Relaxed structures: Pm-3n W(110) on Pnma Sr3GeO(100)

2 cells of W(110) on 1 of Sr3GeO(100), with [1-10] along [001]; the film is strained by +0.1% and −0.1% in the plane and +0.2% along its normal. The learned potential PET-MAD placed the film on the substrate, for up to three pairs of terminations. DFT then relaxed up to 6 Å on each side of the interface, with the rest of the substrate held and the rest of the film rigid, and the same atoms of each slab alone.

The interface (Ge14O14Sr42W64), relaxed in r2SCAN+rVV10:
134
Lattice="7.1282 0 0 0 10.0686 0 0 0 51.2" pbc="T T F"
Sr 1.279 0.061 6.589
Sr 1.278 4.978 6.588
Sr 3.939 2.519 7.665
O 3.374 0.057 7.885
O 3.373 4.974 7.882
Sr 3.493 7.553 7.918
Ge 0.22 7.553 8.008
Ge 0.11 2.516 8.114
Sr 5.58 5.208 9.338
Sr 5.577 9.895 9.339
Sr 2.046 4.777 9.95
Sr 2.047 0.258 9.951
Ge 3.642 7.553 11.302
O 7.118 0.014 11.44
Sr 6.74 2.518 11.431
O 7.119 5.019 11.439
Sr 0.336 7.552 11.413
Ge 3.582 2.519 11.614
Sr 5.174 5.329 13.036
Sr 5.174 9.774 13.036
Sr 1.61 0.295 13.378
Sr 1.61 4.74 13.378
Sr 3.969 2.517 14.941
Ge 7.101 7.551 14.869
O 3.564 0 14.986
O 3.564 5.034 14.986
Sr 3.159 7.551 15.031
Ge 0.027 2.517 15.103
Sr 5.518 5.329 16.594
Sr 5.518 9.774 16.594
Sr 1.954 0.295 16.936
Sr 1.954 4.74 16.936
Ge 3.591 7.551 18.427
O 0 0 18.544
Sr 6.723 2.517 18.499
O 0 5.034 18.544
Sr 0.405 7.551 18.589
Ge 3.537 2.517 18.661
Sr 5.174 5.329 20.152
Sr 5.174 9.774 20.152
Sr 1.61 0.295 20.494
Sr 1.61 4.74 20.494
Ge 7.101 7.551 21.985
O 3.564 0 22.102
Sr 3.969 2.517 22.057
O 3.564 5.034 22.102
Sr 3.159 7.551 22.147
Ge 0.027 2.517 22.22
Sr 5.518 5.329 23.711
Sr 5.518 9.774 23.711
Sr 1.954 0.295 24.052
Sr 1.954 4.74 24.052
Ge 3.591 7.549 25.53
Sr 6.857 2.515 25.679
O 7.093 5.043 25.663
Sr 0.375 7.549 25.692
O 7.093 10.056 25.663
Ge 3.547 2.515 25.767
Sr 5.07 5.203 27.085
Sr 5.071 9.891 27.086
Sr 1.485 0.155 27.819
Sr 1.484 4.87 27.819
Ge 0.068 7.547 28.931
Ge 7.07 2.512 29.068
Sr 3.331 7.546 29.1
Sr 3.675 2.512 29.157
O 3.4 5.032 29.43
O 3.401 10.055 29.429
Sr 5.739 5.16 30.358
Sr 5.74 9.936 30.36
W 2.712 0.002 31.449
W 2.712 5.018 31.448
W 1.117 2.503 31.519
W 1.13 7.537 31.554
W 3.666 2.5 32.399
W 3.651 7.534 32.397
W 0.316 5.005 32.551
W 0.317 10.057 32.552
W 6.392 2.495 33.284
W 4.525 5.013 33.305
W 6.399 7.529 33.286
W 4.524 10.049 33.306
W 1.955 1.241 34.236
W 1.956 3.754 34.234
W 1.958 6.277 34.243
W 1.958 8.787 34.241
W 4.627 2.496 35.084
W 6.385 5.012 35.084
W 4.627 7.53 35.082
W 6.385 10.047 35.084
W 0.144 2.495 35.99
W 3.728 5.011 35.999
W 0.146 7.529 35.989
W 3.728 10.048 35.999
W 2.829 2.495 36.886
W 1.045 5.011 36.888
W 2.829 7.53 36.886
W 1.045 10.046 36.888
W 5.497 1.236 37.78
W 5.503 3.755 37.779
W 5.497 6.271 37.78
W 5.503 8.789 37.779
W 1.049 2.494 38.671
W 2.827 5.014 38.672
W 1.049 7.529 38.671
W 2.827 10.049 38.672
W 3.719 2.495 39.562
W 0.153 5.013 39.562
W 3.719 7.529 39.562
W 0.153 10.047 39.562
W 6.399 2.494 40.458
W 4.602 5.009 40.46
W 6.399 7.528 40.458
W 4.602 10.043 40.46
W 1.934 1.233 41.337
W 1.938 3.751 41.339
W 1.934 6.267 41.337
W 1.938 8.785 41.339
W 4.568 2.491 42.21
W 6.435 5.011 42.211
W 4.568 7.525 42.21
W 6.435 10.045 42.211
W 0.2 2.489 43.197
W 3.676 5.008 43.197
W 0.2 7.524 43.197
W 3.676 10.043 43.197
W 2.764 2.493 43.98
W 1.111 5.005 43.981
W 2.764 7.528 43.98
W 1.111 10.039 43.981
W 5.499 1.23 44.67
W 5.508 3.748 44.67
W 5.499 6.264 44.67
W 5.508 8.783 44.67

The strained slab of Pm-3n W(110) alone (W64), relaxed in r2SCAN+rVV10:
64
Lattice="7.1282 0 0 0 10.0686 0 0 0 25.92" pbc="T T F"
W 1.346 2.486 6.47
W 2.542 5.003 6.47
W 1.346 7.52 6.47
W 2.542 10.037 6.47
W 3.779 2.486 7.101
W 0.108 5.003 7.101
W 3.78 7.52 7.102
W 0.108 10.038 7.101
W 6.416 2.486 8.028
W 4.601 5.003 8.028
W 6.416 7.521 8.028
W 4.6 10.038 8.028
W 1.943 1.228 8.97
W 1.944 3.745 8.969
W 1.943 6.262 8.97
W 1.944 8.779 8.969
W 4.609 2.486 9.796
W 6.407 5.003 9.797
W 4.609 7.521 9.796
W 6.407 10.038 9.797
W 0.158 2.486 10.719
W 3.729 5.003 10.719
W 0.158 7.52 10.719
W 3.729 10.037 10.719
W 2.836 2.486 11.612
W 1.052 5.002 11.614
W 2.836 7.521 11.612
W 1.052 10.037 11.614
W 5.504 1.227 12.505
W 5.51 3.746 12.505
W 5.504 6.262 12.505
W 5.51 8.78 12.505
W 1.056 2.485 13.396
W 2.834 5.005 13.398
W 1.056 7.519 13.396
W 2.834 10.04 13.398
W 3.726 2.486 14.288
W 0.16 5.004 14.288
W 3.726 7.52 14.288
W 0.16 10.038 14.288
W 6.406 2.485 15.184
W 4.609 5 15.186
W 6.406 7.519 15.184
W 4.609 10.034 15.186
W 1.941 1.224 16.063
W 1.945 3.742 16.065
W 1.941 6.258 16.063
W 1.945 8.776 16.065
W 4.575 2.482 16.936
W 6.442 5.002 16.936
W 4.575 7.516 16.936
W 6.442 10.036 16.936
W 0.207 2.48 17.923
W 3.683 5 17.923
W 0.207 7.515 17.923
W 3.683 10.034 17.923
W 2.771 2.484 18.705
W 1.118 4.996 18.706
W 2.771 7.519 18.705
W 1.118 10.03 18.706
W 5.506 1.221 19.396
W 5.515 3.74 19.396
W 5.506 6.255 19.396
W 5.515 8.774 19.396

The interface (Ge14O14Sr42W64), relaxed in r2SCAN+rVV10:
134
Lattice="7.1282 0 0 0 10.0686 0 0 0 53.76" pbc="T T F"
Sr 1.279 0.061 7.439
Sr 1.278 4.978 7.438
Sr 3.939 2.519 8.515
O 3.374 0.057 8.735
O 3.373 4.974 8.732
Sr 3.493 7.553 8.768
Ge 0.22 7.553 8.858
Ge 0.11 2.516 8.964
Sr 5.58 5.208 10.188
Sr 5.577 9.895 10.189
Sr 2.047 0.258 10.802
Sr 2.046 4.777 10.8
Ge 3.642 7.553 12.152
O 7.118 0.014 12.29
Sr 6.74 2.518 12.281
O 7.119 5.019 12.289
Sr 0.336 7.552 12.263
Ge 3.582 2.519 12.464
Sr 5.174 5.329 13.886
Sr 5.174 9.774 13.886
Sr 1.61 0.295 14.228
Sr 1.61 4.74 14.228
Ge 7.101 7.551 15.719
O 3.564 0 15.836
Sr 3.969 2.517 15.791
O 3.564 5.034 15.836
Sr 3.159 7.551 15.881
Ge 0.027 2.517 15.953
Sr 5.518 5.329 17.444
Sr 5.518 9.774 17.444
Sr 1.954 0.295 17.786
Sr 1.954 4.74 17.786
Sr 6.723 2.517 19.349
Ge 3.591 7.551 19.277
O 0 0 19.394
O 0 5.034 19.394
Sr 0.405 7.551 19.439
Ge 3.537 2.517 19.511
Sr 5.174 5.329 21.002
Sr 5.174 9.774 21.002
Sr 1.61 0.295 21.344
Sr 1.61 4.74 21.344
Ge 7.101 7.551 22.835
Sr 3.969 2.517 22.907
O 3.564 0 22.953
O 3.564 5.034 22.953
Sr 3.159 7.551 22.997
Ge 0.027 2.517 23.07
Sr 5.518 5.329 24.561
Sr 5.518 9.774 24.561
Sr 1.954 0.295 24.903
Sr 1.954 4.74 24.903
Ge 3.543 7.55 26.32
Ge 3.579 2.517 26.532
Sr 6.875 2.516 26.506
O 0.02 5.051 26.52
Sr 0.378 7.551 26.479
O 0.02 10.05 26.52
Sr 5.01 5.221 27.881
Sr 5.009 9.879 27.88
Sr 1.424 0.089 28.741
Sr 1.425 4.94 28.74
O 3.622 5.061 29.74
O 3.622 10.039 29.74
Sr 3.512 2.515 29.92
Ge 6.99 2.515 30.04
Ge 7.027 7.548 29.996
Sr 3.268 7.55 30.056
Sr 5.307 5.052 31.48
Sr 5.307 10.043 31.479
W 0.838 2.506 32.405
W 0.812 7.541 32.418
W 1.399 5.019 33.257
W 1.399 10.058 33.256
W 3.529 2.509 33.478
W 3.531 7.545 33.492
W 6.191 3.74 34.35
W 6.193 1.252 34.355
W 6.188 6.287 34.361
W 6.188 8.773 34.354
W 3.488 5.013 34.862
W 3.488 10.048 34.862
W 1.725 2.497 35.08
W 1.721 7.531 35.083
W 4.374 2.495 36.017
W 0.834 5.011 35.988
W 4.369 7.529 36.022
W 0.834 10.047 35.987
W 7.053 2.495 36.893
W 5.22 5.011 36.854
W 7.051 7.53 36.892
W 5.22 10.046 36.853
W 2.596 1.232 37.758
W 2.596 3.759 37.758
W 2.592 6.266 37.761
W 2.593 8.794 37.76
W 5.249 2.496 38.66
W 7.027 5.01 38.659
W 5.249 7.53 38.66
W 7.027 10.044 38.659
W 0.795 2.495 39.55
W 4.357 5.011 39.551
W 0.795 7.529 39.55
W 4.357 10.045 39.551
W 3.466 2.493 40.444
W 1.683 5.011 40.442
W 3.466 7.527 40.444
W 1.683 10.046 40.442
W 6.147 1.236 41.347
W 6.15 3.749 41.347
W 6.147 6.27 41.347
W 6.15 8.783 41.347
W 1.651 2.495 42.216
W 3.491 5.009 42.195
W 1.651 7.529 42.216
W 3.491 10.043 42.195
W 4.382 2.492 43.087
W 0.804 5.011 43.059
W 4.382 7.526 43.087
W 0.804 10.045 43.059
W 5.284 5.007 44.035
W 5.284 10.041 44.035
W 7.035 2.491 44.157
W 7.035 7.526 44.157
W 2.598 1.231 44.738
W 2.604 3.746 44.739
W 2.598 6.265 44.738
W 2.604 8.78 44.739
W 0.105 4.99 45.568
W 0.105 10.025 45.568
W 4.982 2.479 45.755
W 4.982 7.513 45.755
W 4.526 4.999 46.434
W 4.526 10.033 46.434

The strained slab of Pm-3n W(110) alone (W64), relaxed in r2SCAN+rVV10:
64
Lattice="7.1282 0 0 0 10.0686 0 0 0 26.88" pbc="T T F"
W 0.987 2.486 6.506
W 0.987 7.52 6.506
W 1.452 5.002 7.252
W 1.452 10.036 7.252
W 3.705 2.479 7.391
W 3.705 7.513 7.391
W 6.203 1.243 8.2
W 6.203 3.733 8.203
W 6.203 6.277 8.2
W 6.203 8.768 8.203
W 3.551 5.004 8.805
W 3.551 10.038 8.805
W 1.787 2.487 8.929
W 1.787 7.521 8.929
W 4.418 2.488 9.922
W 0.856 5.005 9.883
W 4.418 7.522 9.922
W 0.856 10.039 9.883
W 5.276 5.006 10.743
W 5.276 10.04 10.743
W 7.11 2.488 10.768
W 7.11 7.522 10.768
W 2.644 1.222 11.653
W 2.644 3.754 11.652
W 2.644 6.257 11.653
W 2.644 8.789 11.652
W 7.081 5.005 12.549
W 7.081 10.039 12.549
W 5.303 2.491 12.55
W 5.303 7.525 12.55
W 0.849 2.489 13.44
W 4.411 5.005 13.441
W 0.849 7.524 13.44
W 4.411 10.04 13.441
W 3.521 2.487 14.333
W 1.737 5.006 14.332
W 3.521 7.522 14.333
W 1.737 10.04 14.332
W 6.202 1.23 15.237
W 6.204 3.743 15.237
W 6.202 6.264 15.237
W 6.204 8.777 15.237
W 1.705 2.489 16.106
W 3.546 5.003 16.085
W 1.705 7.524 16.106
W 3.546 10.037 16.085
W 0.858 5.006 16.949
W 0.858 10.04 16.949
W 4.437 2.486 16.977
W 4.437 7.521 16.977
W 5.338 5.002 17.925
W 5.338 10.036 17.925
W 7.089 2.486 18.047
W 7.089 7.52 18.047
W 2.652 1.225 18.628
W 2.659 3.74 18.63
W 2.652 6.259 18.628
W 2.659 8.775 18.63
W 0.159 4.985 19.458
W 0.159 10.019 19.458
W 5.036 2.474 19.645
W 5.036 7.508 19.645
W 4.581 4.993 20.324
W 4.581 10.027 20.324

The interface (Ge14O14Sr42W64), relaxed in r2SCAN+rVV10:
134
Lattice="7.1282 0 0 0 10.0686 0 0 0 53.76" pbc="T T F"
Sr 6.179 5.039 7.4
Sr 1.11 0.029 7.457
Sr 3.781 2.507 8.617
O 4.014 5.009 8.633
Sr 3.358 7.479 8.595
O 3.233 10.053 8.706
Ge 0.01 2.479 8.949
Ge 0.103 7.492 8.921
Sr 5.468 9.826 10.216
Sr 1.79 4.812 10.463
Sr 5.325 5.294 10.63
Sr 1.973 0.207 10.793
Ge 3.589 7.576 12.201
Sr 6.764 2.494 12.266
O 0.009 5.019 12.33
Sr 0.384 7.553 12.332
O 7.096 10.065 12.322
Ge 3.527 2.583 12.387
Sr 5.174 5.329 13.909
Sr 5.174 9.774 13.909
Sr 1.61 0.295 14.251
Sr 1.61 4.74 14.251
Ge 7.101 7.551 15.742
Sr 3.969 2.517 15.815
O 3.564 0 15.859
O 3.564 5.034 15.859
Sr 3.159 7.551 15.905
Ge 0.027 2.517 15.977
Sr 5.518 5.329 17.468
Sr 5.518 9.774 17.468
Sr 1.954 0.295 17.81
Sr 1.954 4.74 17.81
Ge 3.591 7.551 19.301
O 0 0 19.418
Sr 6.723 2.517 19.373
O 0 5.034 19.418
Ge 3.537 2.517 19.535
Sr 0.405 7.551 19.463
Sr 5.174 5.329 21.026
Sr 5.174 9.774 21.026
Sr 1.61 0.295 21.368
Sr 1.61 4.74 21.368
Sr 3.969 2.517 22.931
Ge 7.101 7.551 22.859
O 3.564 0 22.976
O 3.564 5.034 22.976
Sr 3.159 7.551 23.021
Ge 0.027 2.517 23.093
Sr 5.518 5.329 24.584
Sr 5.518 9.774 24.584
Sr 1.954 0.295 24.926
Sr 1.954 4.74 24.926
Ge 3.542 7.552 26.348
Sr 6.875 2.518 26.538
O 0.016 5.053 26.548
Sr 0.374 7.552 26.511
O 0.016 10.051 26.548
Ge 3.575 2.518 26.563
Sr 5.005 5.22 27.915
Sr 5.005 9.884 27.915
Sr 1.419 0.087 28.772
Sr 1.419 4.949 28.773
O 3.613 5.064 29.777
O 3.613 10.041 29.777
Sr 3.494 2.518 29.963
Ge 7.017 7.553 30.029
Ge 6.985 2.519 30.075
Sr 3.267 7.553 30.105
Sr 5.291 5.053 31.522
Sr 5.291 10.054 31.522
W 0.797 2.521 32.455
W 0.762 7.555 32.462
W 1.337 0.003 33.311
W 1.337 5.04 33.31
W 3.445 2.522 33.516
W 3.45 7.555 33.533
W 6.132 1.279 34.405
W 6.132 3.764 34.405
W 6.127 6.313 34.41
W 6.127 8.798 34.41
W 3.427 0.006 34.913
W 3.427 5.037 34.912
W 1.662 2.521 35.137
W 1.656 7.556 35.138
W 0.771 0.005 36.042
W 0.771 5.037 36.042
W 4.311 2.521 36.065
W 4.305 7.556 36.07
W 5.155 0.005 36.905
W 6.988 2.521 36.949
W 5.155 5.038 36.905
W 6.986 7.556 36.949
W 2.533 1.258 37.809
W 2.533 3.785 37.809
W 2.53 6.292 37.811
W 2.53 8.819 37.811
W 6.963 0.002 38.71
W 5.185 2.523 38.712
W 6.963 5.037 38.71
W 5.185 7.557 38.712
W 4.293 0.003 39.602
W 0.731 2.522 39.602
W 4.293 5.038 39.602
W 0.731 7.556 39.602
W 1.619 0.004 40.493
W 3.402 2.52 40.495
W 1.619 5.038 40.493
W 3.402 7.554 40.495
W 6.083 1.262 41.398
W 6.086 3.775 41.398
W 6.083 6.296 41.398
W 6.086 8.809 41.398
W 3.427 0.001 42.247
W 3.427 5.035 42.247
W 1.587 2.521 42.267
W 1.587 7.556 42.267
W 0.74 0.003 43.11
W 4.318 2.519 43.138
W 0.74 5.038 43.11
W 4.318 7.553 43.138
W 5.22 0 44.087
W 5.22 5.034 44.087
W 6.971 2.518 44.208
W 6.971 7.552 44.208
W 2.534 1.257 44.79
W 2.54 3.772 44.791
W 2.534 6.292 44.79
W 2.54 8.807 44.791
W 0.041 5.017 45.62
W 0.041 10.051 45.62
W 4.918 2.506 45.807
W 4.918 7.54 45.807
W 4.462 5.025 46.485
W 4.462 10.06 46.485
